Relaxed point defects in Ac3Si6N11 (P4bm)

Each is one defect in a periodic cell, named by the atoms that it adds and removes. Nearby atoms may have rearranged, and its site needn't be the most stable one. Unless it was free, the lattice is the bulk crystal's, which may come from another functional.

B in place of one Si atom (Ac12BN44Si23, charge +1), relaxed in HSE06:
80
Lattice="0 0 9.7061 10.3845 0 0 0 10.3845 0" pbc="T T T"
Ac 10.38 0.047 0.009
Ac 5.236 5.193 0.009
Si 3.994 1.197 0.135
Ac 7.073 1.882 0.061
Ac 1.864 3.341 0.128
Si 9.219 4.03 0.101
N 0.035 5.23 0.118
Ac 8.531 7.059 0.129
Si 6.387 9.189 0.135
N 5.2 0.01 0.208
N 2.473 0.759 0.831
N 9.656 2.507 0.819
N 4.465 2.711 0.803
N 7.696 4.467 0.819
N 5.95 7.668 0.832
N 7.9 9.661 0.803
N 2.3 6.4 0.973
N 1.21 7.486 0.972
Si 2.19 0.797 2.532
Si 9.585 2.185 2.522
Si 4.385 3.024 2.488
Si 7.376 4.395 2.522
Si 5.988 7.385 2.532
Si 8.215 9.58 2.487
Si 2.954 6.078 2.609
Si 0.884 8.146 2.607
N 3.308 4.403 2.789
N 9.594 8.501 2.784
N 8.587 0.814 2.995
N 0.831 1.811 2.993
N 6.004 3.397 2.995
N 7.004 6.025 2.993
N 4.348 7.031 3.02
N 1.839 9.54 3.018
N 3.574 1.649 3.333
N 8.766 3.575 3.333
N 6.841 8.769 3.333
N 1.622 6.816 3.492
Ac 0.001 0.003 4.849
Ac 5.193 5.199 4.85
Ac 7.067 1.874 4.896
Ac 1.851 3.31 4.872
Ac 8.5 7.046 4.872
Si 3.99 1.214 5.006
Si 9.171 3.981 5.015
Ac 3.312 8.502 5.033
Si 6.406 9.185 5.007
N 5.197 0.006 5.08
N 10.365 5.174 5.115
Si 1.177 6.37 5.119
N 2.461 0.758 5.681
N 9.624 2.451 5.677
N 4.395 2.753 5.697
N 7.642 4.435 5.677
N 2.706 5.898 5.747
N 5.95 7.656 5.681
N 0.704 7.9 5.746
N 7.944 9.59 5.698
Si 2.161 0.817 7.39
Si 9.569 2.17 7.385
Si 4.362 3.024 7.416
Si 7.361 4.38 7.385
Si 2.98 5.971 7.447
Si 6.007 7.357 7.39
Si 0.777 8.173 7.447
Si 8.215 9.556 7.417
N 8.572 0.812 7.871
N 0.815 1.827 7.89
N 6.003 3.382 7.869
N 7.017 6.01 7.891
N 4.361 6.993 7.854
N 1.799 9.555 7.854
N 3.361 4.369 7.978
N 9.56 8.555 7.978
N 3.563 1.608 8.179
N 8.751 3.561 8.17
N 1.557 6.751 8.245
N 6.798 8.758 8.18
B 1.075 6.272 9.651
Ac 3.336 8.528 9.67

B in place of one Si atom (Ac12BN44Si23, atomic moments summing to 0.7 μB), loosely relaxed in HSE06:
80
Lattice="0 0 9.7061 10.3845 0 0 0 10.3845 0" pbc="T T T"
Ac 0.022 0.013 0.015
Ac 5.205 5.214 0.014
Si 3.988 1.19 0.146
Ac 7.066 1.873 0.142
Ac 1.93 3.392 0.058
Si 9.198 4.006 0.144
N 0.075 5.267 0.129
B 1.274 6.465 0.141
Ac 8.584 7.122 0.058
Ac 3.271 8.463 0.143
Si 6.383 9.18 0.146
N 5.188 10.379 0.236
N 2.466 0.773 0.836
N 4.462 2.708 0.829
N 2.594 5.955 0.805
N 5.967 7.658 0.836
N 0.764 7.786 0.805
N 7.9 9.655 0.829
N 9.685 2.529 0.858
N 7.721 4.492 0.858
Si 2.177 0.803 2.536
Si 4.384 3.008 2.528
Si 2.963 5.992 2.495
Si 5.996 7.369 2.536
Si 0.801 8.154 2.495
Si 8.201 9.576 2.528
Si 9.592 2.188 2.554
Si 7.381 4.399 2.554
N 8.559 0.835 2.99
N 0.828 1.81 3.038
N 6.027 3.367 2.99
N 3.352 4.358 2.973
N 7.003 6.02 3.039
N 4.343 7.008 2.966
N 9.552 8.545 2.971
N 1.816 9.534 2.967
N 3.577 1.612 3.341
N 6.805 8.769 3.341
N 8.775 3.582 3.352
N 1.599 6.79 3.359
Ac 5.166 5.197 4.848
Ac 0.002 10.359 4.847
Ac 7.07 1.875 4.932
Ac 1.879 3.307 4.937
Ac 8.499 7.072 4.937
Ac 3.305 8.494 4.911
Si 3.994 1.192 5.008
Si 9.184 3.992 5.022
Si 1.194 6.385 5.032
Si 6.386 9.186 5.008
N 10.38 5.187 5.108
N 5.19 10.382 5.078
N 2.476 0.736 5.693
N 9.631 2.467 5.696
N 4.45 2.714 5.693
N 7.66 4.439 5.696
N 2.708 5.945 5.729
N 5.93 7.667 5.694
N 0.754 7.9 5.729
N 7.907 9.642 5.693
Si 2.188 0.791 7.401
Si 9.59 2.175 7.398
Si 4.406 3.007 7.4
Si 7.368 4.398 7.397
Si 2.994 6.001 7.442
Si 5.984 7.38 7.402
Si 0.81 8.185 7.442
Si 8.2 9.598 7.4
N 8.548 0.852 7.887
N 0.836 1.816 7.864
N 6.045 3.356 7.886
N 3.4 4.363 7.87
N 7.009 6.028 7.864
N 4.351 7.027 7.896
N 9.557 8.593 7.869
N 1.836 9.542 7.896
N 3.588 1.61 8.186
N 8.813 3.621 8.19
N 6.802 8.78 8.186
N 1.576 6.767 8.291

B in place of one Si atom (Ac12BN44Si23, charge -1), loosely relaxed in HSE06:
80
Lattice="0 0 9.7061 10.3845 0 0 0 10.3845 0" pbc="T T T"
Ac 0.018 0.015 0.002
Ac 5.206 5.212 0.003
Si 3.986 1.191 0.144
Ac 7.09 1.895 0.093
Ac 1.89 3.439 0.104
B 1.214 6.406 0.144
Ac 8.633 7.083 0.103
Ac 3.24 8.429 0.102
Si 6.385 9.177 0.145
Si 9.252 4.06 0.157
N 0.068 5.259 0.212
N 5.187 10.378 0.228
N 2.462 0.775 0.835
N 9.656 2.508 0.845
N 4.46 2.709 0.83
N 7.701 4.463 0.845
N 2.609 5.957 0.799
N 5.97 7.652 0.836
N 0.766 7.803 0.799
N 7.903 9.652 0.831
Si 2.17 0.802 2.531
Si 9.584 2.182 2.54
Si 4.382 3.01 2.526
Si 7.375 4.391 2.539
Si 2.965 5.99 2.486
Si 5.995 7.361 2.532
Si 0.798 8.158 2.486
Si 8.203 9.575 2.527
N 8.563 0.825 3.011
N 0.823 1.813 3.038
N 6.017 3.371 3.01
N 3.347 4.356 2.983
N 7.007 6.015 3.038
N 4.348 6.995 2.983
N 9.549 8.54 2.983
N 1.805 9.54 2.984
N 3.571 1.612 3.338
N 8.764 3.572 3.348
N 6.805 8.763 3.338
N 1.606 6.799 3.353
Ac 7.073 1.878 4.932
Ac 1.874 3.31 4.94
Ac 5.167 5.195 4.852
Ac 8.503 7.067 4.941
Ac 3.301 8.49 4.911
Ac 0 10.36 4.852
Si 3.991 1.194 5.004
Si 9.182 3.99 5.012
Si 1.195 6.387 5.021
Si 6.387 9.182 5.004
N 10.379 5.187 5.09
N 5.191 10.383 5.075
N 2.472 0.744 5.689
N 9.627 2.469 5.693
N 4.438 2.715 5.69
N 7.661 4.436 5.692
N 2.708 5.945 5.718
N 5.939 7.663 5.689
N 0.754 7.901 5.718
N 7.908 9.631 5.69
Si 2.178 0.808 7.399
Si 9.581 2.184 7.401
Si 4.388 3.013 7.399
Si 7.378 4.389 7.401
Si 2.983 6.007 7.439
Si 6.001 7.369 7.4
Si 0.815 8.175 7.439
Si 8.205 9.581 7.399
N 8.557 0.835 7.868
N 0.831 1.832 7.862
N 6.027 3.365 7.867
N 3.383 4.366 7.867
N 7.026 6.023 7.863
N 4.367 7.011 7.874
N 9.559 8.576 7.866
N 1.822 9.558 7.875
N 3.585 1.61 8.179
N 8.78 3.587 8.2
N 6.803 8.776 8.18
N 1.594 6.786 8.275
